Relaxed structures from a DFT study of the reaction N-H* + SiH3(NiPr2) → N-SiH2(NiPr2)* + H2 (first ligand exchange) on β-Si3N4(0001) with 6.0 NH2 and 6.0 NH per nm²

They can include metastable forms, forms that only their symmetry keeps from distorting, and reference structures, such as a clean host or a free molecule. Many lattices were held, and may come from another functional. Learned potentials proposed many of the starting structures, and made any amorphous part.

A slab (6 C, 60 H, 70 N and 46 Si atoms), relaxed in r2SCAN+rVV10 with the first 60 atoms held:
182
Lattice="13.1581 0 0 -6.5791 11.3953 0 0 0 27.5" pbc="T T F"
H 10.907 0.976 6
H 6.859 1.361 6
H 1.971 1.461 6
H 4.328 4.775 6
H 0.28 5.159 6
H 8.55 5.26 6
H -2.251 8.573 6
H 6.859 8.958 6
H 1.971 9.058 6
H 4.546 1.866 6.36
H -0.657 2.727 6.36
H 9.268 3.005 6.359
H -2.033 5.664 6.36
H 5.922 6.525 6.36
H 2.69 6.803 6.359
H 4.546 9.463 6.36
H -0.657 10.323 6.36
H -3.89 10.602 6.359
N 8.772 0 7.197
Si 10.487 0.212 7.197
Si 7.731 1.378 7.197
Si 1.52 2.207 7.197
N -0.203 2.392 7.197
N 4.609 2.426 7.197
N 8.752 2.779 7.197
N 2.193 3.798 7.197
Si 3.908 4.011 7.197
Si 1.152 5.177 7.197
Si 8.099 6.006 7.197
N -1.97 6.225 7.197
N 6.376 6.19 7.197
N 2.173 6.577 7.197
N -4.386 7.597 7.197
Si -2.672 7.809 7.197
Si 7.731 8.975 7.197
Si 1.52 9.804 7.197
N -0.203 9.989 7.197
N 4.609 10.023 7.197
N -4.406 10.375 7.197
N 4.386 0 8.649
N 10.985 1.02 8.649
N 1.97 1.372 8.649
N 6.782 1.406 8.649
Si 5.059 1.591 8.649
Si -1.152 2.42 8.649
Si 9.251 3.586 8.649
N -2.193 3.798 8.649
N 4.406 4.818 8.649
N 0.203 5.205 8.649
N 8.549 5.171 8.649
Si -1.52 5.39 8.649
Si 5.427 6.218 8.649
Si 2.672 7.384 8.649
N 4.386 7.597 8.649
N -2.173 8.617 8.649
N 1.97 8.969 8.649
N 6.782 9.003 8.649
Si 5.059 9.188 8.649
Si -1.152 10.017 8.649
Si -3.908 11.183 8.649
Si 10.491 0.201 10.101
Si 7.738 1.389 10.103
Si 1.505 2.208 10.102
N -0.219 2.392 10.094
N 4.618 2.413 10.095
N 8.76 2.791 10.094
N 2.193 3.799 10.131
Si 3.914 3.998 10.102
Si 1.159 5.19 10.1
Si 8.086 6.006 10.102
N -1.963 6.212 10.093
N 6.36 6.191 10.094
N 2.184 6.59 10.095
N -4.386 7.597 10.131
Si -2.665 7.798 10.102
Si 7.739 8.987 10.101
Si 1.504 9.802 10.104
N -0.22 9.988 10.094
N 4.617 10.01 10.094
N -4.4 10.39 10.094
N 2.192 11.392 10.134
N 4.384 0.002 11.644
N 10.987 1.004 11.552
N 1.952 1.377 11.555
N 6.796 1.419 11.556
Si 5.078 1.586 11.556
Si -1.164 2.408 11.554
Si 9.244 3.6 11.556
N 10.964 3.798 11.645
N 4.412 4.802 11.556
N 0.214 5.224 11.551
N 8.529 5.174 11.556
Si -1.507 5.385 11.554
Si 5.418 6.207 11.556
Si 2.669 7.4 11.556
N -2.169 8.601 11.556
N 1.945 8.968 11.563
N 6.796 9.016 11.555
Si 5.078 9.186 11.553
Si -1.166 10.008 11.554
Si -3.913 11.2 11.555
N 4.388 7.599 11.651
N -0.157 2.423 12.933
N 4.564 2.45 12.938
N 8.751 2.724 12.937
N 6.423 6.223 12.938
N -2.025 6.25 12.933
N 2.193 6.51 12.944
N -0.164 10.028 12.933
N 4.57 10.061 12.931
N -4.406 10.325 12.939
Si 10.475 0.236 13.019
Si 7.72 1.363 13.025
Si 1.536 2.208 13.018
Si 3.9 4.019 13.016
Si 1.142 5.155 13.012
Si 8.118 6.009 13.019
Si -2.682 7.825 13.019
Si 7.724 8.963 13.019
Si 1.526 9.81 13.025
N 2.195 3.797 13.181
N -4.387 7.6 13.184
N 2.193 11.393 13.188
H 4.153 1.816 13.625
H 9.511 2.675 13.619
H -0.495 3.106 13.613
H -2.449 5.616 13.613
H 2.985 6.391 13.582
H 6.085 6.907 13.616
H 4.231 9.422 13.645
H -3.647 10.279 13.622
H -0.505 10.705 13.618
H 1.924 7.93 14.309
N 10.912 1.154 14.413
N 6.724 1.288 14.427
N 2.094 1.381 14.429
N 4.343 4.93 14.42
N 0.121 5.081 14.4
N 8.678 5.175 14.424
N -2.232 8.722 14.426
N 1.985 8.94 14.439
N 6.722 8.894 14.429
H 11.893 1.359 14.545
H 5.325 5.148 14.533
H -0.552 5.827 14.52
H 1.784 0.428 14.562
H 6.066 2.036 14.594
H 8.374 4.219 14.552
H -1.251 8.934 14.554
H 6.09 9.667 14.596
H 10.478 0.842 15.272
H 7.193 0.988 15.273
H 2.015 1.919 15.282
H 3.942 4.583 15.282
H 0.609 4.881 15.262
H 8.608 5.705 15.284
H -2.66 8.404 15.285
H 7.22 8.644 15.274
Si 2.506 9.517 15.956
H 3.923 9.982 15.964
H 0.694 7.529 16.282
H 1.704 10.733 16.311
H 2.226 5.625 16.548
H 5.185 8.284 17.041
N 2.428 8.261 17.127
C 1.231 7.421 17.234
H 4.593 6.646 17.317
H 0.682 5.328 17.39
C 1.589 5.941 17.378
C 4.728 7.625 17.785
C 3.385 8.191 18.244
H -0.007 8.916 18.203
H 2.122 5.74 18.312
H 4.021 10.272 18.303
H -0.617 7.258 18.369
C 0.287 7.874 18.35
H 5.421 7.521 18.626
H 2.965 7.495 18.979
C 3.558 9.53 18.962
H 0.764 7.79 19.332
H 2.592 9.921 19.292
H 4.205 9.418 19.837
